Relaxed surfaces of SnO (P4/nmm)

Miller indices refer to the conventional cell with roughly a = 3.8 Å, c = 4.8 Å. A slab's termination, or an adsorbate's site, needn't be the most stable one. Unless it was free, the lattice is the bulk crystal's, which may come from another functional.

A (001) slab (4 O and 4 Sn atoms), relaxed in RPBE:
8
Lattice="3.7941 0 0 0 3.7941 0 0 0 21.4079" pbc="T T F"
Sn 0.949 0.949 5.378
O 2.846 0.949 6.585
O 0.949 2.846 6.585
Sn 2.846 2.846 7.792
Sn 0.949 0.949 13.616
O 2.846 0.949 14.823
O 0.949 2.846 14.823
Sn 2.846 2.846 16.03

A (001) slab with C added as an adsorbate (1 C, 8 O and 8 Sn atoms, net moment 2 μB), relaxed in RPBE with the first 8 atoms held:
17
Lattice="3.7941 3.7941 0 -3.7941 3.7941 0 0 0 21.4079" pbc="T T F"
Sn 0.949 0.949 4.128
Sn 0.949 4.743 4.128
O -0.949 0.949 5.335
O -2.846 2.846 5.335
O 0.949 2.846 5.335
O -0.949 4.743 5.335
Sn -0.949 2.846 6.542
Sn 2.846 2.846 6.542
Sn 0.863 0.975 11.926
Sn 0.808 4.611 11.91
O 0.807 6.574 12.926
O 2.73 4.715 13.038
O 0.9 2.809 13.24
O -1.077 4.662 13.256
Sn 2.794 2.84 14.153
Sn -1.263 2.793 14.507
C 0.315 7.12 15.837

A (001) slab with C added as an adsorbate (1 C, 8 O and 8 Sn atoms, net moment 1.3 μB), relaxed in RPBE with the first 8 atoms held:
17
Lattice="3.7941 3.7941 0 -3.7941 3.7941 0 0 0 21.4079" pbc="T T F"
Sn 0.949 0.949 4.128
Sn 0.949 4.743 4.128
O -0.949 0.949 5.335
O -2.846 2.846 5.335
O 0.949 2.846 5.335
O -0.949 4.743 5.335
Sn -0.949 2.846 6.542
Sn 2.846 2.846 6.542
Sn 1.147 1.228 12.193
Sn 1.028 4.794 12.157
O -2.74 2.994 13.092
O -0.818 1.142 13.169
O 1.158 3.029 13.582
O -0.797 4.876 13.613
Sn 3.091 3.112 14.392
Sn -1.09 2.988 14.76
C -3.104 4.031 15.813

A (001) slab with C added as an adsorbate (1 C, 8 O and 8 Sn atoms), relaxed in RPBE with the first 8 atoms held:
17
Lattice="3.7941 3.7941 0 -3.7941 3.7941 0 0 0 21.4079" pbc="T T F"
Sn 0.949 0.949 4.128
Sn 0.949 4.743 4.128
O -0.949 0.949 5.335
O -2.846 2.846 5.335
O 0.949 2.846 5.335
O -0.949 4.743 5.335
Sn -0.949 2.846 6.542
Sn 2.846 2.846 6.542
Sn -2.68 4.593 11.719
Sn 1.114 4.913 11.717
O 1.117 2.856 12.46
O -0.784 0.963 12.913
O -0.781 4.752 12.913
O -2.681 2.86 13.396
Sn -0.536 2.857 14.078
Sn 2.766 2.857 14.078
C 1.115 2.855 15.592

A (001) slab with C added as an adsorbate (1 C, 8 O and 8 Sn atoms), relaxed in RPBE with the first 8 atoms held:
17
Lattice="3.7941 3.7941 0 -3.7941 3.7941 0 0 0 21.4079" pbc="T T F"
Sn 0.949 0.949 4.128
Sn 0.949 4.743 4.128
O -0.949 0.949 5.335
O -2.846 2.846 5.335
O 0.949 2.846 5.335
O -0.949 4.743 5.335
Sn -0.949 2.846 6.542
Sn 2.846 2.846 6.542
Sn 0.276 0.529 12.066
Sn 0.562 4.404 12.125
O -2.348 2.54 12.641
O 2.314 3.386 12.879
O -0.409 4.42 14.026
C 0.572 1.396 14.395
Sn -1.982 3.134 14.636
Sn 2.5 2.512 14.867
O -0.514 1.468 15.067

A (001) slab (8 O and 8 Sn atoms), relaxed in RPBE with the first 8 atoms held:
16
Lattice="3.7941 3.7941 0 -3.7941 3.7941 0 0 0 21.4079" pbc="T T F"
Sn 0.949 0.949 4.128
Sn 0.949 4.743 4.128
O -0.949 0.949 5.335
O -2.846 2.846 5.335
O 0.949 2.846 5.335
O -0.949 4.743 5.335
Sn -0.949 2.846 6.542
Sn 2.846 2.846 6.542
Sn 0.828 0.912 11.931
Sn 0.816 4.687 11.93
O -1.076 4.696 13.15
O 2.718 4.697 13.122
O 0.82 6.594 13.114
O 0.821 2.799 13.157
Sn -1.085 2.793 14.341
Sn 2.728 2.805 14.341

A (001) slab (8 O and 8 Sn atoms), relaxed in RPBE with the first 8 atoms held:
16
Lattice="3.7941 3.7941 0 -3.7941 3.7941 0 0 0 21.4079" pbc="T T F"
Sn 0.949 0.949 4.128
Sn 0.949 4.743 4.128
O -0.949 0.949 5.335
O -2.846 2.846 5.335
O 0.949 2.846 5.335
O -0.949 4.743 5.335
Sn -0.949 2.846 6.542
Sn 2.846 2.846 6.542
Sn 1.047 4.617 11.95
Sn -2.609 4.478 11.951
O -1.781 2.629 12.611
O -0.803 5.445 12.61
O 0.656 1.271 13.966
O 1.635 4.088 13.965
Sn -1.194 2.1 14.626
Sn -1.332 6.031 14.626

A (001) slab with H added as an adsorbate (1 H, 8 O and 8 Sn atoms, net moment 1 μB), relaxed in RPBE with the first 8 atoms held:
17
Lattice="3.7941 3.7941 0 -3.7941 3.7941 0 0 0 21.4079" pbc="T T F"
Sn 0.949 0.949 4.128
Sn 0.949 4.743 4.128
O -0.949 0.949 5.335
O -2.846 2.846 5.335
O 0.949 2.846 5.335
O -0.949 4.743 5.335
Sn -0.949 2.846 6.542
Sn 2.846 2.846 6.542
Sn 0.756 0.832 12.086
Sn 0.556 4.828 12.146
O 1.597 2.879 12.44
O -1.181 3.836 12.829
H 1.864 2.851 13.393
O -0.118 0.921 14.014
O 0.873 5.626 14.113
Sn -1.049 2.754 14.741
Sn -0.411 6.82 15.398

A (001) slab with H added as an adsorbate (1 H, 8 O and 8 Sn atoms, net moment 1 μB), relaxed in RPBE with the first 8 atoms held:
17
Lattice="3.7941 3.7941 0 -3.7941 3.7941 0 0 0 21.4079" pbc="T T F"
Sn 0.949 0.949 4.128
Sn 0.949 4.743 4.128
O -0.949 0.949 5.335
O -2.846 2.846 5.335
O 0.949 2.846 5.335
O -0.949 4.743 5.335
Sn -0.949 2.846 6.542
Sn 2.846 2.846 6.542
Sn -2.874 4.643 11.624
Sn 0.966 4.644 11.62
O -0.954 4.471 12.633
O 1.046 2.749 12.889
O 2.835 4.729 12.869
O 0.838 6.541 12.894
Sn -0.95 2.788 14.06
Sn -0.948 6.606 14.053
H 2.971 4.021 15.467

A (001) slab with H added as an adsorbate (1 H, 8 O and 8 Sn atoms, net moment 0.1 μB), relaxed in RPBE with the first 8 atoms held:
17
Lattice="3.7941 3.7941 0 -3.7941 3.7941 0 0 0 21.4079" pbc="T T F"
Sn 0.949 0.949 4.128
Sn 0.949 4.743 4.128
O -0.949 0.949 5.335
O -2.846 2.846 5.335
O 0.949 2.846 5.335
O -0.949 4.743 5.335
Sn -0.949 2.846 6.542
Sn 2.846 2.846 6.542
Sn -2.988 4.016 12.199
O 1.055 2.343 12.605
H 2.002 2.468 12.848
Sn 0.645 4.487 12.915
O -1.324 3.731 13.574
O 3.013 3.789 13.591
O 0.793 5.339 14.973
Sn -1.35 2.84 15.498
Sn -0.726 6.829 15.558

A (001) slab with H added as an adsorbate (1 H, 8 O and 8 Sn atoms, net moment 1 μB), relaxed in RPBE with the first 8 atoms held:
17
Lattice="3.7941 3.7941 0 -3.7941 3.7941 0 0 0 21.4079" pbc="T T F"
Sn 0.949 0.949 4.128
Sn 0.949 4.743 4.128
O -0.949 0.949 5.335
O -2.846 2.846 5.335
O 0.949 2.846 5.335
O -0.949 4.743 5.335
Sn -0.949 2.846 6.542
Sn 2.846 2.846 6.542
Sn 0.988 4.721 12.24
Sn -2.806 4.765 12.239
O 0.827 6.641 13.269
O -0.914 1.047 13.502
O 1.057 2.844 13.481
O -0.914 4.644 13.503
Sn -0.859 2.847 14.662
Sn -0.879 6.642 14.683
H 0.367 2.883 16.075

A (001) slab (8 O and 8 Sn atoms), relaxed in RPBE with the first 8 atoms held:
16
Lattice="3.7941 3.7941 0 -3.7941 3.7941 0 0 0 21.4079" pbc="T T F"
Sn 0.949 0.949 4.128
Sn 0.949 4.743 4.128
O -0.949 0.949 5.335
O -2.846 2.846 5.335
O 0.949 2.846 5.335
O -0.949 4.743 5.335
Sn -0.949 2.846 6.542
Sn 2.846 2.846 6.542
Sn 0.945 1.037 12.175
Sn 0.757 4.64 12.181
O 1.79 2.882 12.895
O -1.092 3.794 12.888
O -0.103 0.983 14.063
O 0.809 5.688 14.071
Sn -1.136 2.743 14.776
Sn 2.846 2.932 14.781

A (211) slab (14 O and 14 Sn atoms), relaxed in r2SCAN+rVV10:
28
Lattice="6.0929 0 0 -1.3677 7.0462 0 0 0 25.5008" pbc="T T F"
Sn 4.922 5.958 7.497
O 2.963 5.333 7.648
O 5.525 0.566 8.432
Sn 3.478 0.07 8.733
Sn 2.723 3.686 8.957
O 0.717 3.136 9.224
O 1.913 5.353 10.046
Sn 0.304 1.295 10.252
Sn -0.18 4.703 10.322
O 4.273 0.688 10.783
O 5.483 2.984 11.541
Sn 3.428 2.294 11.981
Sn 2.717 5.908 12.003
O 0.603 5.227 12.298
O 3.127 0.443 13.203
Sn 0.303 3.377 13.52
Sn -0.355 6.809 13.498
O 4.34 2.686 13.96
O -0.543 4.982 14.718
Sn 3.91 0.968 15.179
Sn 3.427 4.375 15.249
O 1.817 0.317 15.455
O 3.014 2.535 16.277
Sn 1.007 1.984 16.543
Sn 0.252 5.6 16.768
O 4.299 5.104 17.069
O 0.768 0.337 17.853
Sn 3.534 6.758 18.004

A (301) slab (18 O and 18 Sn atoms), relaxed in r2SCAN+rVV10:
36
Lattice="3.7941 0 0 0 14.7971 0 0 0 25.893" pbc="T T F"
O 2.846 14.778 7.171
Sn 0.949 0.994 7.497
O 2.846 4.511 8.46
Sn 2.846 13.129 8.517
Sn 0.949 5.527 8.769
O 0.949 14.225 8.955
O 2.846 8.998 9.726
Sn 2.846 2.903 9.843
Sn 0.949 10.017 10.011
O 0.949 3.981 10.246
O 2.846 13.657 10.753
Sn 2.846 7.418 11.141
Sn 0.949 14.766 11.08
O 0.949 8.508 11.542
O 2.846 3.417 12.024
Sn 2.846 12.061 12.22
Sn 0.949 4.513 12.393
O 0.949 13.126 12.582
O 2.846 7.969 13.311
Sn 2.846 1.784 13.5
Sn 0.949 9.033 13.673
O 0.949 2.88 13.869
O 2.846 12.587 14.351
Sn 2.846 6.329 14.813
Sn 0.949 13.677 14.753
O 0.949 7.438 15.14
O 2.846 2.316 15.647
Sn 2.846 11.077 15.882
Sn 0.949 3.394 16.05
O 0.949 12.097 16.167
O 2.846 6.87 16.938
Sn 2.846 0.771 17.124
O 0.949 1.786 17.433
Sn 0.949 7.965 17.376
Sn 2.846 5.304 18.396
O 0.949 6.317 18.722

A (312) slab (20 O and 20 Sn atoms), relaxed in r2SCAN+rVV10:
40
Lattice="7.1777 0 0 -0.8445 8.9217 0 0 0 25.0385" pbc="T T F"
O 5.831 2.41 7.258
Sn 6.082 0.378 7.473
Sn 0.591 3.103 8.185
O 0.69 0.962 8.29
O 4.103 5.352 8.321
Sn 4.282 3.248 8.429
Sn 5.846 6.097 9.327
O 6.072 3.91 9.405
Sn 2.413 6.151 9.432
O 2.134 8.265 9.416
Sn 1.24 0.299 10.245
Sn 4.671 0.178 10.346
O 1.025 2.597 10.377
O 4.14 6.897 10.476
O 3.048 1.137 11.412
Sn 2.732 3.293 11.502
Sn 6.425 3.285 11.481
O 6.144 5.485 11.507
O 4.191 8.636 12.431
Sn 0.73 6.321 12.468
O 0.981 4.082 12.607
Sn 4.442 6.397 12.571
Sn 3.285 0.503 13.536
O 6.205 7.233 13.531
Sn 6.769 0.512 13.558
O 2.969 2.659 13.627
O 1.032 5.821 14.562
O 4.992 1.2 14.662
Sn 1.346 3.619 14.693
Sn 4.777 3.497 14.794
O 3.039 4.453 15.622
Sn 2.759 6.567 15.606
O 6.278 8.809 15.634
Sn 6.504 6.621 15.712
Sn 1.734 0.549 16.609
O 5.326 2.835 16.749
O 1.07 7.366 16.717
Sn 5.426 0.694 16.854
Sn -0.066 3.418 17.566
O 0.185 1.386 17.781

A (302) slab (20 O and 20 Sn atoms), relaxed in r2SCAN+rVV10:
40
Lattice="3.7941 0 0 0 16.1907 0 0 0 26.0106" pbc="T T F"
O 2.846 15.948 7.272
Sn 0.949 0.665 7.822
Sn 2.846 14.038 8.219
O 2.846 9.88 8.321
Sn 0.949 10.786 8.873
O 0.949 15.007 8.897
Sn 2.846 7.972 9.271
O 2.846 3.769 9.514
O 0.949 8.934 9.943
Sn 0.949 4.696 10.022
Sn 2.846 1.914 10.539
O 2.846 14.031 10.523
Sn 0.949 15.033 11.089
O 0.949 2.885 11.176
O 2.846 8.012 11.569
Sn 2.846 12.134 11.603
Sn 0.949 9.017 12.132
O 0.949 13.098 12.197
Sn 2.846 6.137 12.647
O 2.846 1.98 12.78
O 0.949 7.098 13.231
Sn 0.949 2.941 13.363
O 2.846 12.17 13.813
Sn 2.846 0.061 13.879
O 0.949 1.066 14.441
Sn 0.949 13.134 14.408
O 2.846 6.193 14.835
Sn 2.846 10.236 14.921
Sn 0.949 7.164 15.472
O 0.949 11.237 15.487
Sn 2.846 4.382 15.989
O 2.846 0.144 16.068
O 0.949 5.309 16.497
Sn 0.949 1.106 16.74
O 2.846 10.261 17.113
Sn 2.846 14.483 17.138
O 0.949 15.389 17.69
Sn 0.949 11.231 17.791
Sn 2.846 8.413 18.189
O 0.949 9.32 18.738

A (103) slab (14 O and 14 Sn atoms), relaxed in r2SCAN+rVV10:
28
Lattice="3.7941 0 0 0 12.3404 0 0 0 24.4553" pbc="T T F"
Sn 2.846 11.02 7.081
O 2.846 0.783 7.468
O 0.949 11.414 8.198
Sn 0.949 1.188 8.437
Sn 2.846 7.55 8.604
O 2.846 9.714 8.952
O 0.949 7.993 9.671
Sn 0.949 10.164 9.991
Sn 2.846 4.122 10.089
O 2.846 6.297 10.447
O 0.949 4.543 11.177
Sn 2.846 0.625 11.52
Sn 0.949 6.751 11.493
O 2.846 2.81 11.882
O 0.949 1.057 12.573
Sn 0.949 3.243 12.935
Sn 2.846 9.457 12.963
O 2.846 11.666 13.278
O 0.949 9.911 14.008
Sn 0.949 12.086 14.366
Sn 2.846 6.044 14.465
O 2.846 8.215 14.784
O 0.949 6.494 15.503
Sn 0.949 8.658 15.851
Sn 2.846 2.679 16.018
O 2.846 4.794 16.257
O 0.949 3.085 16.988
Sn 0.949 5.188 17.374

A (100) slab (8 O and 8 Sn atoms), relaxed in r2SCAN+rVV10:
16
Lattice="3.7941 0 0 0 4.7675 0 0 0 27.5594" pbc="T T F"
Sn 0.949 3.602 7.217
O 2.846 4.665 7.199
Sn 2.846 1.074 8.964
O 0.949 4.694 9.056
O 2.846 4.751 10.923
Sn 0.949 3.595 10.968
Sn 2.846 1.14 12.811
O 0.949 4.762 12.833
O 2.846 0.006 14.726
Sn 0.949 3.627 14.748
O 0.949 0.017 16.636
Sn 2.846 1.173 16.591
O 2.846 0.074 18.503
Sn 0.949 3.693 18.596
Sn 2.846 1.165 20.343
O 0.949 0.102 20.361

A (101) slab (10 O and 10 Sn atoms), relaxed in r2SCAN+rVV10:
20
Lattice="3.7941 0 0 0 6.0929 0 0 0 27.6393" pbc="T T F"
O 2.846 5.566 7.253
Sn 2.846 3.519 7.859
Sn 0.949 0.265 7.956
O 0.949 4.35 8.691
O 2.846 3.15 10.13
Sn 2.846 1.096 10.87
Sn 0.949 4.036 10.85
O 0.949 1.956 11.598
O 2.846 0.776 13.061
Sn 0.949 1.671 13.794
Sn 2.846 4.795 13.845
O 0.949 5.69 14.579
O 2.846 4.51 16.042
Sn 2.846 2.429 16.789
Sn 0.949 5.37 16.769
O 0.949 3.316 17.509
O 2.846 2.116 18.948
Sn 2.846 0.108 19.683
Sn 0.949 2.946 19.781
O 0.949 0.9 20.386

A (102) slab (14 O and 14 Sn atoms), relaxed in r2SCAN+rVV10:
28
Lattice="3.7941 0 0 0 8.9616 0 0 0 27.3998" pbc="T T F"
Sn 2.846 5.884 7.166
O 2.846 8.02 7.19
Sn 0.949 8.578 8.085
O 0.949 6.454 8.204
Sn 2.846 2.737 9.183
O 2.846 4.931 9.234
O 0.949 3.321 10.183
Sn 0.949 5.521 10.18
O 2.846 1.723 11.173
Sn 2.846 8.484 11.199
Sn 0.949 2.336 12.145
O 0.949 0.115 12.162
Sn 2.846 5.261 13.25
O 2.846 7.481 13.165
O 0.949 5.876 14.235
Sn 0.949 8.097 14.15
O 2.846 4.281 15.238
Sn 2.846 2.06 15.255
O 0.949 2.673 16.227
Sn 0.949 4.874 16.2
O 2.846 1.075 17.217
Sn 2.846 7.837 17.22
Sn 0.949 1.659 18.216
O 0.949 8.426 18.166
O 2.846 6.903 19.196
Sn 2.846 4.78 19.315
O 0.949 5.338 20.21
Sn 0.949 7.473 20.233

A (201) slab (14 O and 14 Sn atoms), relaxed in r2SCAN+rVV10:
28
Lattice="3.7941 0 0 0 10.2621 0 0 0 26.6184" pbc="T T F"
O 2.846 10.078 7.229
Sn 0.949 0.786 7.664
Sn 2.846 8.294 8.392
O 2.846 4.138 9.005
O 0.949 9.336 8.95
Sn 0.949 5.109 9.424
Sn 2.846 2.388 10.205
O 0.949 3.409 10.725
O 2.846 8.555 10.68
Sn 0.949 9.62 11.122
Sn 2.846 6.798 11.975
O 2.846 2.686 12.429
O 0.949 7.824 12.452
Sn 0.949 3.738 12.902
Sn 2.846 0.913 13.716
O 0.949 1.965 14.19
O 2.846 7.089 14.167
Sn 0.949 8.115 14.644
Sn 2.846 5.294 15.496
O 2.846 1.242 15.894
O 0.949 6.358 15.939
Sn 0.949 2.263 16.414
Sn 2.846 9.804 17.195
O 0.949 0.513 17.614
O 2.846 5.577 17.668
Sn 0.949 6.619 18.227
Sn 2.846 3.865 18.954
O 0.949 4.835 19.39

A (302) slab (20 O and 20 Sn atoms), relaxed in r2SCAN+rVV10:
40
Lattice="3.7941 0 0 0 16.1907 0 0 0 24.8934" pbc="T T F"
O 2.846 15.914 7.246
Sn 2.846 3.86 7.29
Sn 0.949 0.616 7.798
O 0.949 4.756 7.822
Sn 2.846 13.985 8.192
O 2.846 9.747 8.312
Sn 0.949 10.663 8.837
O 0.949 14.969 8.854
Sn 2.846 7.869 9.338
O 2.846 3.794 9.432
Sn 0.949 4.89 9.943
O 0.949 8.853 9.955
O 2.846 14.002 10.476
Sn 2.846 1.933 10.565
O 0.949 2.903 11.129
Sn 0.949 14.999 11.051
O 2.846 7.973 11.604
Sn 2.846 12.083 11.568
O 0.949 13.076 12.139
Sn 0.949 8.968 12.164
Sn 2.846 6.1 12.729
O 2.846 1.992 12.755
Sn 0.949 2.984 13.325
O 0.949 7.095 13.29
Sn 2.846 0.069 13.842
O 2.846 12.164 13.765
Sn 0.949 13.134 14.328
O 0.949 1.065 14.418
O 2.846 6.215 14.939
Sn 2.846 10.178 14.951
O 0.949 11.273 15.462
Sn 0.949 7.198 15.555
O 2.846 0.098 16.04
Sn 2.846 4.405 16.056
O 0.949 5.321 16.581
Sn 0.949 1.083 16.701
O 2.846 10.311 17.072
Sn 2.846 14.452 17.095
Sn 0.949 11.208 17.604
O 0.949 15.344 17.647

A (213) slab (18 O and 18 Sn atoms), relaxed in r2SCAN+rVV10:
36
Lattice="7.1777 0 0 2.0056 8.2434 0 0 0 24.139" pbc="T T F"
O 7.183 6.342 7.243
Sn 5.479 7.797 7.422
Sn 8.748 7.623 7.628
O 5.207 0.713 7.885
O 5.143 3.63 8.433
Sn 3.442 4.854 8.66
Sn 6.826 4.868 8.731
O 5.203 6.233 8.961
O 3.089 0.588 9.458
Sn 4.932 1.871 9.642
Sn 1.377 1.832 9.805
O 3.052 3.195 10.057
O 3.289 5.79 10.689
Sn 8.703 7.051 10.929
Sn 5.012 7.172 10.911
O 1.202 0.155 11.303
O 1.107 2.753 11.842
Sn 2.942 4.07 12.036
Sn 6.558 4.096 12.103
O 8.393 5.413 12.297
O 8.298 8.011 12.836
Sn 4.487 0.995 13.228
Sn 0.797 1.116 13.21
O 6.211 2.377 13.45
O 6.448 4.972 14.082
Sn 8.123 6.334 14.334
Sn 4.568 6.295 14.497
O 6.41 7.578 14.681
O 4.297 1.934 15.178
Sn 2.673 3.298 15.408
Sn 6.058 3.313 15.479
O 4.357 4.537 15.706
O 4.293 7.453 16.254
Sn 0.752 0.544 16.511
Sn 4.021 0.369 16.717
O 2.317 1.824 16.896
